Relaxed point defects in Sn13O10F6 (C2/c)

Each is one defect in a periodic cell, named by the atoms that it adds and removes. Nearby atoms may have rearranged, and its site needn't be the most stable one. Unless it was free, the lattice is the bulk crystal's, which may come from another functional.

Sn in place of one F atom (F35O60Sn79, charge -3), loosely relaxed in r2SCAN:
174
Lattice="7.4337 -11.1562 -0.0664 7.4337 11.1562 -0.0664 -1.5916 0 22.1644" pbc="T T T"
Sn 7.939 -9.477 0.214
O 12.335 -1.281 0.157
Sn 7.951 -2.138 0.287
O 4.976 2.229 0.32
Sn 7.832 5.429 0.437
O 4.71 -4.916 0.459
Sn 3.91 0.473 0.69
Sn 11.367 -3.081 1.021
O 7.274 10.833 1.144
F 2.462 3.687 1.246
O 7.16 -4.008 1.256
O 7.165 3.521 1.299
Sn 11.219 4.44 1.282
F 9.948 -0.066 1.366
Sn 4.931 4.007 1.439
F 2.46 -3.629 1.632
Sn 12.691 0.23 1.745
Sn 5.136 -3.414 1.969
O 9.283 -2.62 2.132
O 1.968 1.133 2.064
O 9.257 4.927 2.306
Sn 8.538 -4.563 2.837
O 11.784 -1.456 2.847
F 6.589 -6.567 2.926
Sn 1.233 -0.752 2.851
Sn 8.429 2.886 2.861
F 6.761 8.175 2.91
F 6.604 1.165 3.013
O 4.245 -5.037 3.143
O 4.258 2.852 3.096
Sn 9.722 -0.906 3.249
Sn 2.138 2.891 3.195
Sn 9.594 6.65 3.42
O 14.193 -0.299 3.8
O 6.776 -4.024 3.999
O 6.933 3.58 4.218
Sn 13.144 -2.078 4.341
Sn 5.632 -5.747 4.54
Sn 5.502 2.054 4.538
F 1.692 0.517 4.878
F 9.184 -3.413 4.963
Sn 7.071 -9.998 5.398
F 9.349 4.092 5.448
Sn 7.193 -2.601 5.513
Sn 7.389 4.949 5.719
F 12.467 0.426 5.997
F 5.077 -3.23 6.125
F 5.145 4.338 6.313
Sn 8.495 -5.838 6.531
Sn 1.08 -2.036 6.523
Sn 8.525 1.691 6.538
O 7.43 -4.063 7.05
O 0.004 -0.261 7.028
O 7.465 3.424 7.237
Sn 4.546 -0.845 7.627
Sn 11.939 2.933 7.625
Sn 4.499 6.553 7.739
O 9.85 -5.17 7.999
O 2.465 -1.359 7.95
Sn 13.026 -0.742 7.979
O 9.901 2.308 8.028
F 7.438 -6.631 8.11
Sn 5.557 -4.494 8.091
F 7.536 8.325 8.074
F 7.524 0.848 8.152
Sn 5.549 2.956 8.167
O 12.328 1.19 8.749
O 4.847 -2.537 8.84
Sn 1.558 0.319 9.042
O 4.796 4.878 8.978
Sn 8.957 -3.47 9.081
Sn 8.879 3.984 9.087
F 4.228 0.039 9.495
F 11.688 3.729 9.534
F 11.534 -3.723 9.552
O 6.89 -3.982 9.749
O -0.457 -0.215 9.742
Sn 10.229 0.704 9.719
Sn 2.811 -3.012 9.826
O 6.871 3.466 9.853
Sn 2.744 4.383 9.898
Sn 6.199 -9.443 10.632
O 1.875 -1.198 10.62
O 9.225 2.433 10.644
O 9.217 -4.98 10.67
Sn 6.184 -2.029 10.652
Sn 6.112 5.362 10.797
Sn 7.267 9.493 11.335
O 11.608 1.267 11.375
Sn 7.186 -5.398 11.452
O 4.179 -2.47 11.485
Sn 7.216 1.982 11.481
O 4.088 4.898 11.583
O 6.518 -10.918 12.268
O 6.534 -3.426 12.337
Sn 10.615 2.999 12.301
Sn 10.581 -4.483 12.409
Sn 3.208 -0.69 12.351
O 6.424 3.897 12.43
F 1.805 -3.73 12.493
F 9.137 -0.017 12.51
F 1.597 3.692 12.588
Sn 11.956 -0.29 12.951
Sn 4.556 -3.973 13.151
O 1.141 -1.201 13.215
Sn 4.44 3.36 13.187
O 8.476 -4.92 13.302
O 8.524 2.523 13.269
F 5.897 -8.344 13.862
F 5.873 -0.67 14.026
O 10.945 1.397 13.997
F 5.698 6.53 13.998
Sn 7.846 -2.96 14.055
O 3.516 -2.261 14.124
Sn 0.424 0.74 14.061
Sn 7.771 4.42 14.096
O 3.38 5.049 14.183
Sn 8.741 -6.679 14.431
Sn 1.455 -2.91 14.396
Sn 8.897 0.791 14.418
O 13.351 0.247 14.838
O 5.929 -3.336 14.989
O 5.821 3.967 15.041
Sn 12.34 2.06 15.457
Sn 4.907 -1.584 15.579
Sn 4.741 5.724 15.649
F 0.795 -0.742 15.894
F 8.147 3.147 15.946
F 8.323 -4.177 16.049
Sn 6.124 9.984 16.492
Sn 6.303 -5.077 16.599
Sn 6.064 2.57 16.671
F 11.563 -0.239 16.808
F 3.994 3.32 16.955
Sn 7.652 -8.945 17.248
F 4.228 -4.395 17.289
Sn 7.591 -1.731 17.575
Sn 7.378 5.942 17.663
O 6.584 -3.534 18.122
O -0.93 0.285 18.08
O 6.36 4.124 18.075
Sn 11.047 -2.99 18.603
Sn 3.533 -6.648 18.684
Sn 3.554 0.71 18.675
Sn 12.041 0.839 18.941
O 1.531 1.499 18.947
O 8.972 -2.399 18.997
Sn 6.455 -7.137 19.09
Sn 4.634 -3.09 19.141
F 6.192 6.871 19.054
F 6.605 -0.945 19.199
Sn 4.465 4.367 19.227
O 8.618 5.343 19.214
O 11.402 -1.189 19.638
O 4.453 2.284 19.614
Sn 0.432 -0.238 19.836
O 3.74 -4.916 19.976
Sn 7.931 -4.204 19.977
Sn 7.931 3.543 20.136
F 10.892 -3.69 20.547
Sn 1.443 3.185 20.49
F 10.471 3.693 20.52
O 5.927 -10.855 20.679
Sn 9.292 -0.786 20.658
F 3.295 0.011 20.682
O 5.986 -3.638 20.792
Sn 1.743 -4.393 20.916
O 5.86 4.089 20.878
O 0.834 1.238 21.52
Sn 5.301 9.459 21.534
Sn 5.361 1.993 21.636
Sn 5.098 -5.513 21.745
O 8.35 -2.506 21.653
O 8.255 4.944 21.82

Sn in place of one F atom (F35O60Sn79, charge +2, atomic moments summing to 0.5 μB), relaxed in r2SCAN:
174
Lattice="7.4337 -11.1562 -0.0664 7.4337 11.1562 -0.0664 -1.5916 0 22.1644" pbc="T T T"
O 12.353 -1.202 0.335
Sn 8.017 -9.44 0.379
O 4.936 -4.95 0.356
Sn 8.004 -2.045 0.396
O 4.919 2.515 0.357
Sn 8.012 5.406 0.38
O 7.299 -4.026 1.243
Sn 11.424 -3.011 1.215
Sn 3.991 0.699 1.222
O 7.294 3.431 1.241
Sn 11.427 4.406 1.175
O 7.282 10.928 1.246
F 9.943 -0.055 1.406
F 2.571 -3.763 1.478
F 2.592 3.699 1.542
Sn 12.715 0.298 1.945
Sn 5.298 -3.467 1.976
Sn 5.281 3.988 1.972
O 9.327 -2.587 2.208
O 1.943 1.144 2.248
O 9.354 4.853 2.187
F 6.736 -6.681 2.907
Sn 8.65 -4.56 2.887
F 6.796 0.788 2.914
Sn 8.658 2.884 2.863
F 6.694 8.243 2.877
O 4.353 -5.173 3.013
O 11.746 -1.422 2.965
Sn 1.2 -0.799 2.954
O 4.386 2.274 3.031
Sn 9.677 -0.839 3.32
Sn 9.724 6.584 3.312
Sn 2.313 2.844 3.421
O 6.775 -4.079 3.949
O 14.161 -0.31 3.864
O 6.826 3.384 3.972
Sn 13.122 -2.114 4.396
Sn 5.706 -5.867 4.469
Sn 5.759 1.598 4.477
F 9.144 -3.428 4.99
F 1.678 0.332 4.997
F 9.207 4.019 5.005
Sn 7.086 -10.022 5.475
Sn 7.136 -2.631 5.47
Sn 7.204 4.844 5.477
F 5.048 -3.298 6.106
F 12.432 0.542 6.064
F 5.125 4.19 6.149
Sn 8.432 -5.886 6.5
Sn 0.96 -2.112 6.545
Sn 8.548 1.653 6.486
O 7.392 -4.084 7.048
O -0.096 -0.333 7.075
O 7.478 3.425 7.088
Sn 4.386 -0.836 7.627
Sn 4.48 6.619 7.627
Sn 11.998 2.934 7.689
O 9.845 -5.151 7.906
Sn 12.9 -0.789 7.938
O 9.931 2.317 7.95
Sn 5.463 -4.497 8.034
O 2.338 -1.44 7.992
Sn 5.541 2.956 8.058
F 7.37 8.255 8.083
F 7.513 -6.64 8.18
F 7.603 0.883 8.165
O 4.739 -2.557 8.781
O 12.321 1.163 8.813
O 4.761 4.894 8.848
Sn 8.803 -3.395 8.871
Sn 8.847 4.014 8.964
Sn 1.416 0.243 9.132
F 11.608 -3.699 9.443
F 4.021 -0.011 9.533
Sn 10.064 0.703 9.631
O 6.814 -3.924 9.695
Sn 2.677 -3.066 9.701
O 6.854 3.528 9.734
F 11.747 3.619 9.652
Sn 2.737 4.561 9.729
O 6.807 10.789 9.741
O 9.179 -4.844 10.511
O 9.156 2.452 10.549
Sn 6.041 -2.014 10.584
O 1.72 -1.322 10.64
Sn 6.006 -9.743 10.704
Sn 6.078 5.45 10.652
Sn 7.119 9.279 11.342
Sn 7.204 -5.338 11.354
O 4.037 -2.532 11.395
O 11.454 1.169 11.394
Sn 7.121 2.058 11.38
O 4.02 5.09 11.494
Sn 1.181 2.57 11.847
Sn 10.531 -4.249 12.195
Sn 10.535 3.018 12.19
O 6.399 -3.435 12.279
Sn 3.055 -0.753 12.285
O 13.655 -0.045 12.252
O 6.325 3.992 12.327
F 9.047 0.037 12.519
F 1.717 -3.799 12.572
Sn 4.347 -4.042 12.938
Sn 11.589 -0.37 13.003
O 8.499 -4.834 13.118
Sn 4.378 3.634 13.148
O 8.431 2.609 13.164
O 1.005 -1.256 13.264
F 5.787 -8.382 13.813
Sn 7.679 -2.81 13.869
F 5.902 -1.015 13.897
Sn 0.172 0.592 13.941
F 5.842 6.779 13.901
Sn 7.746 4.527 13.956
O 3.459 -2.405 14.085
O 10.802 1.405 14.059
O 3.424 5.377 14.156
Sn 8.716 0.933 14.407
Sn 1.385 -2.965 14.457
Sn 8.829 -6.28 14.585
O 5.99 -3.445 15.048
O 13.279 0.287 14.951
O 5.791 4.157 14.951
Sn 12.236 2.108 15.421
Sn 4.812 -1.715 15.544
Sn 4.874 6.031 15.549
F 8.505 -4.588 15.876
F 0.851 -0.236 15.856
F 8.151 3.3 15.853
Sn 6.028 2.688 16.538
Sn 6.093 -4.88 16.593
Sn 6.203 10.064 16.614
F 4.133 -4.048 16.985
F 11.624 -0.454 17.096
F 4.061 3.511 17.071
Sn 7.604 -8.978 17.559
Sn 7.632 -1.647 17.574
Sn 7.607 5.849 17.587
O 6.542 -3.424 18.062
O -0.887 0.392 18.147
O 6.48 4.096 18.056
Sn 3.61 -6.556 18.716
Sn 11.059 -2.804 18.708
Sn 3.59 0.938 18.708
O 8.968 5.153 19.03
F 6.535 -8.172 19.105
O 8.974 -2.288 19.055
F 6.553 -0.83 19.102
Sn 12.122 0.869 19.122
O 1.523 1.503 19.092
Sn 4.736 -2.865 19.213
Sn 4.686 4.62 19.202
F 6.586 6.657 19.163
O 3.987 -4.844 19.866
O 11.389 -1.083 19.863
O 3.961 2.645 19.871
Sn 8.08 3.47 20.121
Sn 8.129 -3.98 20.163
Sn 0.627 -0.213 20.154
F 10.764 3.743 20.522
F 10.747 -3.642 20.605
F 3.324 0.078 20.584
O 6.045 -10.811 20.803
O 6.072 -3.425 20.815
O 6.056 4.038 20.806
Sn 1.934 -4.388 20.908
Sn 9.345 -0.649 20.894
Sn 1.915 3.079 20.903
Sn 5.343 -5.397 21.679
O 8.421 -2.473 21.738
Sn 5.323 2.074 21.667
O 8.426 4.957 21.707
Sn 5.32 9.53 21.707
O 0.985 1.258 21.763

Sn in place of one F atom (F35O60Sn79, charge -2, atomic moments summing to 0.5 μB), loosely relaxed in r2SCAN:
174
Lattice="7.4337 -11.1562 -0.0664 7.4337 11.1562 -0.0664 -1.5916 0 22.1644" pbc="T T T"
Sn 7.959 -9.518 0.219
O 12.356 -1.307 0.177
Sn 7.957 -2.112 0.334
O 4.964 2.264 0.303
Sn 7.837 5.445 0.444
O 4.716 -4.894 0.466
Sn 3.948 0.489 0.725
Sn 11.38 -3.088 1.071
O 7.297 10.805 1.148
F 2.457 3.668 1.182
O 7.153 -3.985 1.278
O 7.15 3.535 1.303
Sn 11.22 4.454 1.301
F 9.969 -0.09 1.354
Sn 4.948 4.026 1.467
F 2.443 -3.635 1.651
Sn 12.724 0.212 1.779
Sn 5.132 -3.406 2.004
O 1.972 1.124 2.049
O 9.294 -2.619 2.142
O 9.247 4.922 2.307
F 6.575 -6.571 2.925
Sn 8.533 -4.559 2.861
O 11.787 -1.482 2.858
Sn 1.254 -0.759 2.874
Sn 8.412 2.882 2.862
F 6.766 8.169 2.9
F 6.565 1.173 2.982
O 4.23 -5.052 3.146
O 4.235 2.844 3.088
Sn 2.118 2.907 3.156
Sn 9.731 -0.897 3.254
Sn 9.578 6.638 3.436
O 14.187 -0.313 3.788
O 6.754 -4.034 4.005
O 6.905 3.573 4.208
Sn 5.722 9.053 4.415
Sn 5.62 -5.764 4.546
Sn 5.48 2.043 4.532
F 9.162 -3.41 4.936
F 1.671 0.539 4.855
Sn 7.037 -9.997 5.386
F 9.318 4.092 5.43
Sn 7.164 -2.607 5.519
Sn 7.354 4.946 5.709
F 12.452 0.385 5.954
F 5.063 -3.251 6.122
F 5.123 4.326 6.302
Sn 8.488 -5.842 6.543
Sn 1.069 -2.028 6.508
Sn 8.508 1.694 6.53
O -0.006 -0.253 7.02
O 7.421 -4.065 7.055
O 7.447 3.425 7.232
Sn 4.551 -0.828 7.624
Sn 11.923 2.938 7.621
Sn 4.496 6.559 7.739
O 2.461 -1.357 7.939
O 9.848 -5.164 8.001
Sn 13.007 -0.748 7.964
O 9.886 2.312 8.018
F 7.437 -6.628 8.129
Sn 5.551 -4.499 8.095
F 7.517 0.847 8.149
F 7.536 8.333 8.066
Sn 5.535 2.954 8.165
O 12.311 1.184 8.726
O 4.84 -2.533 8.823
Sn 1.531 0.327 9.02
O 4.8 4.882 8.97
Sn 8.956 -3.47 9.087
Sn 8.861 3.99 9.072
F 4.217 0.036 9.494
F 11.682 3.716 9.538
F 11.533 -3.723 9.559
Sn 2.777 -3.001 9.736
O -0.479 -0.223 9.73
Sn 10.212 0.706 9.7
O 6.88 -3.975 9.76
O 6.864 3.458 9.849
Sn 2.746 4.381 9.892
Sn 6.187 -9.447 10.613
O 1.858 -1.196 10.596
O 9.224 2.439 10.635
O 9.21 -4.986 10.667
Sn 6.163 -2.043 10.657
Sn 6.117 5.368 10.783
Sn 7.255 9.486 11.313
Sn 7.173 -5.414 11.443
O 4.133 -2.513 11.443
O 11.605 1.26 11.363
Sn 7.222 1.989 11.48
O 4.098 4.908 11.572
O 6.523 -10.926 12.259
Sn 3.195 -0.717 12.313
Sn 10.617 3.012 12.271
Sn 10.573 -4.48 12.393
O 6.474 -3.446 12.356
O 6.437 3.904 12.423
F 1.826 -3.784 12.511
F 9.182 -0.016 12.537
F 1.617 3.69 12.533
Sn 11.947 -0.284 12.936
Sn 4.446 -4.024 13.038
O 1.156 -1.226 13.197
Sn 4.452 3.367 13.171
O 8.453 -4.937 13.29
O 8.546 2.538 13.265
F 5.955 -8.323 13.836
Sn 7.8 -2.979 14.037
F 5.911 -0.834 14.024
Sn 0.442 0.729 14.022
O 10.975 1.419 14.002
F 5.7 6.54 13.977
O 3.518 -2.343 14.113
Sn 7.777 4.436 14.087
O 3.381 5.05 14.165
Sn 8.755 -6.706 14.389
Sn 1.435 -2.931 14.395
Sn 8.925 0.822 14.43
O 13.382 0.265 14.842
O 5.826 3.98 15.034
O 5.942 -3.436 15.078
Sn 4.949 -9.064 15.487
Sn 4.873 -1.665 15.582
Sn 4.744 5.738 15.628
F 0.814 -0.75 15.891
F 8.16 3.174 15.945
F 8.301 -4.224 16.079
Sn 6.156 9.992 16.478
Sn 6.266 -4.955 16.613
Sn 6.076 2.584 16.663
F 11.601 -0.188 16.862
F 4.001 3.315 16.97
F 4.208 -4.228 17.256
Sn 0.225 2.15 17.371
Sn 7.594 -1.697 17.604
Sn 7.377 5.962 17.661
O -0.872 0.291 18.078
O 6.368 4.14 18.072
O 6.575 -3.494 18.17
Sn 3.493 -6.535 18.645
Sn 11.047 -2.99 18.597
Sn 3.607 0.707 18.682
O 8.973 -2.382 19.03
Sn 12.077 0.793 18.967
O 1.582 1.496 18.966
F 6.175 6.884 19.047
Sn 6.385 -7.294 19.234
Sn 4.633 -3.007 19.197
F 6.615 -0.903 19.225
Sn 4.487 4.374 19.222
O 8.618 5.374 19.219
O 11.426 -1.2 19.648
O 4.473 2.295 19.628
Sn 0.502 -0.26 19.861
O 3.743 -4.853 19.969
Sn 7.949 -4.116 20.038
Sn 7.948 3.565 20.148
F 10.861 -3.717 20.524
F 10.474 3.732 20.45
Sn 1.518 3.158 20.553
O 5.986 -10.917 20.685
Sn 9.324 -0.781 20.706
F 3.327 0.016 20.692
O 5.988 -3.592 20.827
Sn 1.737 -4.362 20.942
O 5.875 4.105 20.883
O 0.871 1.233 21.526
Sn 5.373 2.013 21.642
Sn 5.328 9.417 21.562
O 8.359 -2.534 21.659
Sn 5.095 -5.47 21.761
O 8.264 4.968 21.827

Sn in place of one F atom (F35O60Sn79, charge -4, atomic moments summing to 0.5 μB), loosely relaxed in r2SCAN:
174
Lattice="7.4337 -11.1562 -0.0664 7.4337 11.1562 -0.0664 -1.5916 0 22.1644" pbc="T T T"
O 12.334 -1.242 0.119
Sn 7.925 -9.506 0.2
Sn 7.933 -2.127 0.262
O 4.997 2.211 0.34
O 4.786 -5.002 0.471
Sn 7.872 5.405 0.476
Sn 3.9 0.47 0.632
Sn 11.346 -3.028 0.971
O 7.273 10.825 1.108
O 7.203 -4.042 1.229
O 7.176 3.516 1.325
F 2.44 3.73 1.31
Sn 11.255 4.383 1.319
F 9.934 -0.011 1.362
Sn 4.908 3.987 1.442
F 2.49 -3.698 1.627
Sn 12.691 0.235 1.704
Sn 5.178 -3.457 1.94
O 1.868 1.163 2.1
O 9.222 -2.557 2.157
O 9.293 4.883 2.365
Sn 8.583 -4.515 2.83
O 11.772 -1.44 2.81
Sn 1.221 -0.759 2.821
F 6.639 -6.572 2.937
Sn 8.424 2.865 2.885
F 6.754 8.162 2.888
F 6.599 1.147 3.03
O 4.248 2.84 3.11
O 4.286 -5.055 3.152
Sn 9.721 -0.851 3.244
Sn 2.121 2.899 3.229
Sn 9.639 6.623 3.436
O 14.207 -0.325 3.783
O 6.809 -4.004 3.985
O 6.933 3.556 4.247
Sn 13.123 -2.086 4.305
Sn 5.688 -5.734 4.548
Sn 5.49 2.041 4.548
F 1.697 0.424 4.931
F 9.203 -3.362 5.001
Sn 7.09 -10.043 5.393
Sn 7.207 -2.585 5.512
F 9.346 4.074 5.506
Sn 7.388 4.918 5.75
F 12.47 0.363 5.931
F 5.085 -3.265 6.102
F 5.115 4.305 6.34
Sn 8.514 -5.823 6.532
Sn 1.059 -2.086 6.518
Sn 8.485 1.651 6.574
O 7.443 -4.049 7.047
O -0.015 -0.309 7.034
O 7.437 3.39 7.26
Sn 4.523 -0.853 7.602
Sn 11.892 2.883 7.59
Sn 4.51 6.538 7.757
O 2.455 -1.394 7.925
O 9.857 -5.159 8.016
Sn 12.991 -0.773 7.964
F 7.457 -6.633 8.096
Sn 5.573 -4.491 8.087
O 9.864 2.266 8.064
F 7.536 8.279 8.087
F 7.493 0.801 8.183
Sn 5.525 2.94 8.205
O 12.307 1.154 8.714
O 4.86 -2.537 8.816
Sn 1.509 0.271 9.009
O 4.775 4.866 9.012
Sn 8.968 -3.45 9.075
Sn 8.864 3.95 9.143
F 4.22 0.022 9.472
F 11.688 3.717 9.476
F 11.564 -3.717 9.56
O 6.913 -3.96 9.738
O -0.494 -0.262 9.73
Sn 2.823 -3.032 9.834
Sn 10.197 0.693 9.761
O 6.851 3.445 9.879
Sn 2.743 4.41 9.933
Sn 6.169 -9.481 10.618
Sn 6.188 -1.988 10.618
O 1.85 -1.238 10.587
O 9.24 -4.932 10.687
O 9.203 2.415 10.696
Sn 6.112 5.343 10.828
Sn 7.236 9.461 11.332
O 11.601 1.269 11.359
Sn 7.207 -5.337 11.465
O 4.198 -2.435 11.465
Sn 7.209 1.975 11.561
O 4.077 4.917 11.629
O 6.488 -10.945 12.258
O 6.578 -3.363 12.317
Sn 3.173 -0.672 12.313
Sn 10.603 -4.445 12.435
Sn 10.654 2.982 12.363
F 1.833 -3.732 12.471
O 6.417 3.903 12.453
F 9.041 -0.019 12.596
F 1.6 3.697 12.714
Sn 11.959 -0.278 13.018
Sn 4.593 -3.906 13.166
O 1.122 -1.225 13.171
O 8.511 -4.843 13.306
O 8.504 2.539 13.345
Sn 4.427 3.389 13.254
F 5.899 -8.32 13.822
F 5.857 -0.523 14.022
Sn 0.426 0.72 14.049
O 10.972 1.431 13.971
F 5.709 6.561 14.022
Sn 7.861 -2.878 14.054
O 3.51 -2.187 14.088
Sn 7.785 4.45 14.112
O 3.374 5.095 14.253
Sn 1.47 -2.905 14.38
Sn 8.727 -6.566 14.494
Sn 8.968 0.833 14.499
O 13.34 0.251 14.833
O 5.913 -3.198 14.928
O 5.842 3.993 15.058
Sn 5.077 -9.025 15.595
Sn 4.883 -1.465 15.55
Sn 4.777 5.757 15.688
F 0.804 -0.751 15.814
F 8.266 -4.149 16.031
F 8.18 3.295 16.034
Sn 6.091 9.86 16.403
Sn 6.203 -5.028 16.528
Sn 6.127 2.59 16.689
F 11.506 -0.485 16.774
Sn 0.72 2.55 17.041
F 4.082 3.309 16.993
F 4.161 -4.339 17.252
Sn 7.51 -1.653 17.582
Sn 7.403 5.948 17.683
O 6.523 -3.494 18.085
O -1.025 -0.005 18.076
O 6.382 4.127 18.113
Sn 10.945 -2.987 18.576
Sn 3.598 -6.789 18.706
Sn 3.566 0.69 18.716
Sn 12.048 0.712 18.824
Sn 6.552 -7.106 18.885
F 6.113 6.927 18.949
O 8.904 -2.307 18.977
O 1.528 1.432 18.965
Sn 4.564 -3.121 19.138
F 6.513 -0.877 19.2
Sn 4.491 4.359 19.246
O 8.51 5.402 19.329
O 11.367 -1.201 19.605
Sn 0.378 -0.282 19.713
O 4.45 2.278 19.664
Sn 7.827 -4.287 19.821
O 3.77 -4.988 19.959
Sn 7.941 3.549 20.156
Sn 1.431 3.108 20.419
F 10.849 -3.673 20.531
O 5.914 -10.861 20.634
Sn 9.234 -0.75 20.636
F 10.584 3.647 20.587
F 3.329 -0.001 20.744
O 5.976 -3.642 20.759
Sn 1.788 -4.422 20.95
O 5.896 4.082 20.904
O 0.809 1.265 21.531
Sn 5.283 9.465 21.477
Sn 5.145 -5.54 21.728
O 8.326 -2.392 21.691
Sn 5.38 1.982 21.658
O 8.3 4.897 21.886

Sn in place of one O atom (F36O59Sn79, charge +2), loosely relaxed in r2SCAN:
174
Lattice="7.4337 -11.1562 -0.0664 7.4337 11.1562 -0.0664 -1.5916 0 22.1644" pbc="T T T"
O 12.321 -1.372 0.231
O 4.8 -4.966 0.338
Sn 7.934 -9.539 0.398
Sn 8.007 -2.266 0.365
O 4.778 2.684 0.553
Sn 7.857 5.64 0.55
Sn 11.401 -3.19 1.051
O 7.246 -4.256 1.215
Sn 3.97 0.741 1.167
O 7.153 3.619 1.24
Sn 11.228 4.431 1.166
O 7.194 10.763 1.214
F 9.871 -0.302 1.355
F 2.463 -3.747 1.599
F 2.316 3.649 1.593
Sn 12.649 0.096 1.909
Sn 5.313 -3.56 2.025
O 9.335 -2.836 2.088
O 1.747 1.093 2.196
Sn 5.157 4.045 2.254
O 9.219 4.904 2.262
F 6.521 0.819 2.749
Sn 8.528 2.897 2.85
F 6.613 -6.837 2.855
Sn 8.602 -4.754 2.894
O 11.731 -1.691 2.867
Sn 1.151 -0.873 2.942
F 6.745 8.01 2.918
O 4.277 -5.264 2.992
O 4.168 2.282 3.147
Sn 9.673 -1.113 3.273
Sn 9.7 6.578 3.438
Sn 2.091 2.74 3.48
O 14.076 -0.482 3.826
O 6.699 -4.228 3.892
O 6.648 3.322 3.914
Sn 5.626 -6.013 4.444
Sn 5.659 8.839 4.434
Sn 5.603 1.497 4.453
F 9.052 -3.444 4.836
F 1.563 0.341 4.913
F 9.013 3.885 4.941
Sn 6.887 -10.144 5.417
Sn 6.985 -2.755 5.431
Sn 7 4.73 5.516
F 4.943 -3.495 5.962
F 12.324 0.265 5.966
F 4.949 4.033 6.015
Sn 8.301 -6.019 6.502
Sn 8.339 1.479 6.502
Sn 8.333 8.98 6.465
O 7.293 -4.185 6.994
O 7.277 3.269 7.041
O -0.153 -0.382 7.061
Sn 4.365 -0.891 7.562
Sn 11.72 2.793 7.556
Sn 4.32 6.439 7.569
O 9.699 -5.307 7.904
O 2.294 -1.464 7.945
Sn 5.387 -4.599 8.037
Sn 12.829 -0.872 7.997
O 9.67 2.184 7.995
F 7.292 -6.763 8.116
F 7.267 0.68 8.056
Sn 5.401 2.789 8.081
F 7.365 8.218 8.099
O 4.71 -2.622 8.709
O 12.101 1.083 8.719
O 4.697 4.753 8.766
Sn 8.76 -3.55 8.894
Sn 1.313 0.268 8.932
Sn 8.717 3.917 8.975
F 11.486 -3.862 9.392
F 11.475 3.639 9.446
F 4.112 -0.079 9.467
O 6.751 -4.038 9.681
Sn 2.617 -3.024 9.689
O 6.735 3.33 9.741
O 6.773 10.887 9.678
Sn 10.067 0.677 9.772
Sn 2.621 4.327 9.787
Sn 6.049 -9.453 10.522
O 9.108 -5.012 10.543
Sn 6.05 -2.064 10.499
Sn 6.018 5.358 10.529
O 1.71 -1.196 10.583
O 9.134 2.504 10.661
O 4.027 -2.481 11.342
Sn 7.108 -5.416 11.406
O 11.503 1.275 11.372
O 4.042 4.933 11.404
Sn 7.164 9.529 11.396
Sn 7.164 2.06 11.53
Sn 10.505 -4.394 12.142
Sn 3.144 -0.633 12.149
Sn 10.589 3.118 12.202
O 6.461 -10.799 12.276
O 6.366 -3.414 12.268
O 6.424 4.032 12.32
F 1.732 -3.65 12.554
F 1.695 3.762 12.562
F 9.223 0.133 12.71
Sn 4.321 -3.973 12.905
Sn 11.867 -0.17 12.985
Sn 4.379 3.491 13.038
O 8.453 -4.829 13.183
O 1.138 -1.056 13.249
O 8.571 2.733 13.36
Sn 7.723 -2.803 13.804
F 6.09 -8.2 13.91
F 5.985 -0.896 13.914
Sn 0.413 0.956 13.863
Sn 7.726 4.713 13.892
F 5.844 6.698 13.854
O 3.544 -2.31 14.073
O 11.077 1.558 14.08
O 3.457 5.202 14.055
Sn 8.816 -6.507 14.369
Sn 1.459 -2.758 14.423
Sn 9.013 1.071 14.544
O 6.131 -10.721 15.05
O 6.047 -3.361 15.088
O 5.911 4.175 15.05
Sn 4.895 -1.614 15.514
Sn 4.809 5.97 15.461
Sn 5.084 -8.92 15.559
F 8.415 -4.203 16.223
F 1.089 -0.148 16.235
F 8.285 3.934 16.393
Sn 6.378 -4.775 16.606
Sn 6.382 2.794 16.62
Sn 6.502 10.164 16.571
F 4.221 -3.891 17.246
F 11.904 -0.173 17.158
F 4.099 2.873 17.207
Sn 7.94 -1.705 17.27
Sn 0.694 1.98 17.393
Sn 7.422 6.032 17.539
O 6.643 -3.23 18.132
O 6.292 4.302 18.119
O -0.567 0.436 18.259
F 7.078 -0.167 18.387
Sn 11.146 -2.679 18.54
Sn 3.308 -6.374 18.605
Sn 3.425 1.397 18.63
O 9.074 -2.192 18.984
Sn 12.312 0.875 19.128
O 8.729 5.407 19.065
F 6.171 6.75 19.126
Sn 4.727 -2.935 19.168
Sn 4.501 4.999 19.163
F 7.794 -8.389 19.322
O 11.483 -1.019 19.8
O 3.782 -4.744 19.858
Sn 8.073 -3.991 19.91
O 3.433 2.955 20.034
Sn 0.728 -0.066 20.106
Sn 7.809 3.724 20.113
Sn 5.497 -0.077 20.169
F 10.391 3.79 20.342
F 10.949 -3.665 20.372
O 6.049 -3.65 20.77
Sn 9.339 -0.715 20.82
O 5.675 4.404 20.825
O -1.217 0.159 20.897
Sn 1.806 -4.248 20.987
F 3.47 0.058 21.166
Sn 1.623 3.487 21.238
Sn 5.188 -5.51 21.634
O 8.377 -2.572 21.587
Sn 4.992 2.541 21.639
O 0.984 1.452 21.692
O 8.185 5.137 21.738
Sn 5.333 9.398 21.654
